Relaxed structures: Cmce P(010) on Cmc21 Bi2SiO5(110)

3 cells of P(010) on 1 of Bi2SiO5(110), with [10-1] along [001]; the film is strained by +1.6% and −4.9% in the plane and +0.5% along its normal. The learned potential PET-MAD placed the film on the substrate, for up to three pairs of terminations. DFT then relaxed up to 6 Å on each side of the interface, with the rest of the substrate held and the rest of the film rigid, and the same atoms of each slab alone.

The interface (Bi16O40P60Si8), relaxed in r2SCAN+rVV10:
124
Lattice="5.3101 0 0 0 8.0458 0 0 0 60.48" pbc="T T F"
Bi 4.846 4.346 7.341
O 3.321 5.763 7.829
O 3.7 2.759 7.931
O 0.659 3.653 8.946
O 3.202 0.245 8.961
Bi 5.043 1.538 9.133
Si 3.053 6.719 9.108
O 1.515 6.429 9.672
O 4.144 6.163 10.232
Bi 2.441 3.776 10.455
Si 0.353 6.205 10.846
O 4.101 2.148 10.944
O 1.429 2.044 11.134
O 0.705 4.795 11.525
O 0.42 7.441 11.868
Bi 2.646 0.336 12.015
Bi 5.302 2.786 12.692
O 3.047 3.943 12.762
O 4.106 1.097 13.575
O 1.451 1.062 13.673
O 3.047 6.556 13.706
Si 2.939 4.976 13.991
Bi 0.021 7.507 14.327
O 1.522 4.688 14.789
O 4.177 4.599 15.034
Bi 2.676 1.78 15.496
Si 0.284 4.311 15.833
O 0.392 2.731 16.117
O 1.451 0.144 16.248
O 4.106 0.179 16.15
O 0.392 5.344 17.061
Bi 2.676 6.473 17.192
Bi 0.021 0.957 17.774
O 3.047 2.085 17.904
O 4.106 7.285 18.717
O 3.047 4.699 18.848
O 1.451 7.25 18.815
Si 2.939 3.119 19.132
Bi 0.021 5.65 19.469
O 1.522 2.83 19.931
O 4.177 2.742 20.176
Bi 2.676 7.968 20.638
Si 0.284 2.453 20.974
O 0.392 0.874 21.259
O 4.106 6.368 21.292
O 1.451 6.332 21.39
O 0.416 3.488 22.204
Bi 2.583 4.721 22.427
O 3.197 0.578 22.866
Bi 5.263 7.212 22.909
O 4.003 5.569 23.983
O 1.405 5.511 24.097
Si 2.9 1.124 24.328
O 2.827 2.711 24.656
O 1.464 0.513 24.832
Bi 5.26 3.922 24.892
O 4.116 0.496 25.271
Bi 2.563 6.126 25.929
Si 0.288 0.518 26.043
O 3.944 4.48 26.536
O 1.349 4.476 26.606
O 0.394 1.953 26.758
O 0.529 7.195 26.797
Bi 2.607 2.848 26.972
P 2.611 0.327 29.626
P 0.755 5.712 29.618
P 2.884 6.196 29.567
P 4.746 0.775 29.657
P 4.396 2.945 29.674
P 1.162 3.547 29.679
P 3.455 5.681 31.704
P 5.257 0.303 31.79
P 2.062 0.811 31.761
P 1.723 2.983 31.779
P 3.829 3.514 31.775
P 0.262 6.171 31.77
P 3.583 1.589 35.003
P 0.379 2.098 34.993
P 0.043 4.271 35.003
P 2.149 4.78 34.993
P 1.813 6.953 35.003
P 3.919 7.462 34.993
P 0.93 1.591 37.12
P 3.035 2.101 37.13
P 2.7 4.273 37.12
P 4.805 4.783 37.13
P 4.47 6.955 37.12
P 1.265 7.465 37.13
P 2.698 0.248 40.36
P 4.804 0.757 40.351
P 4.468 2.93 40.36
P 1.264 3.439 40.351
P 0.928 5.612 40.36
P 3.034 6.121 40.351
P 0.045 0.25 42.478
P 2.15 0.76 42.487
P 1.815 2.932 42.478
P 3.92 3.442 42.487
P 3.585 5.614 42.478
P 0.38 6.124 42.487
P 3.583 1.589 45.717
P 0.379 2.098 45.708
P 0.043 4.271 45.717
P 2.149 4.78 45.708
P 1.813 6.953 45.717
P 3.919 7.462 45.708
P 0.93 1.591 47.835
P 3.035 2.101 47.844
P 2.7 4.273 47.835
P 4.805 4.783 47.844
P 4.47 6.955 47.835
P 1.265 7.465 47.844
P 4.741 0.79 51.046
P 1.201 3.472 51.046
P 2.971 6.154 51.046
P 2.635 0.279 51.057
P 4.405 2.961 51.057
P 0.865 5.643 51.057
P 5.292 0.279 53.154
P 2.083 0.796 53.166
P 1.752 2.961 53.154
P 3.853 3.478 53.166
P 3.522 5.643 53.154
P 0.313 6.16 53.166

The strained slab of Cmce P(010) alone (P60), relaxed in r2SCAN+rVV10:
60
Lattice="5.3101 0 0 0 8.0458 0 0 0 38.4" pbc="T T F"
P 2.565 0.32 7.447
P 4.673 0.837 7.433
P 4.334 3.003 7.446
P 1.132 3.518 7.433
P 0.794 5.684 7.447
P 2.902 6.2 7.433
P 5.218 0.322 9.557
P 2.021 0.831 9.572
P 1.677 3.004 9.557
P 3.79 3.514 9.571
P 3.447 5.687 9.558
P 0.25 6.195 9.572
P 3.578 1.595 12.784
P 0.374 2.104 12.774
P 0.038 4.277 12.784
P 2.144 4.786 12.774
P 1.808 6.959 12.784
P 3.914 7.468 12.774
P 0.925 1.597 14.901
P 3.03 2.107 14.911
P 2.695 4.279 14.901
P 4.8 4.789 14.911
P 4.465 6.961 14.901
P 1.26 7.471 14.911
P 2.693 0.255 18.141
P 4.799 0.763 18.131
P 4.463 2.937 18.141
P 1.259 3.445 18.131
P 0.923 5.618 18.141
P 3.029 6.127 18.131
P 0.04 0.256 20.259
P 2.145 0.767 20.268
P 1.81 2.938 20.259
P 3.915 3.448 20.268
P 3.58 5.62 20.259
P 0.375 6.13 20.268
P 3.578 1.595 23.498
P 0.374 2.104 23.488
P 0.038 4.277 23.498
P 2.144 4.786 23.488
P 1.808 6.959 23.498
P 3.914 7.468 23.488
P 0.925 1.597 25.616
P 3.03 2.107 25.625
P 2.695 4.279 25.616
P 4.8 4.789 25.625
P 4.465 6.961 25.616
P 1.26 7.471 25.625
P 2.63 0.285 28.838
P 4.736 0.796 28.827
P 4.4 2.967 28.838
P 1.196 3.478 28.827
P 0.86 5.649 28.838
P 2.966 6.16 28.827
P 5.287 0.285 30.935
P 2.078 0.802 30.946
P 1.747 2.967 30.935
P 3.848 3.484 30.946
P 3.517 5.649 30.935
P 0.308 6.166 30.946
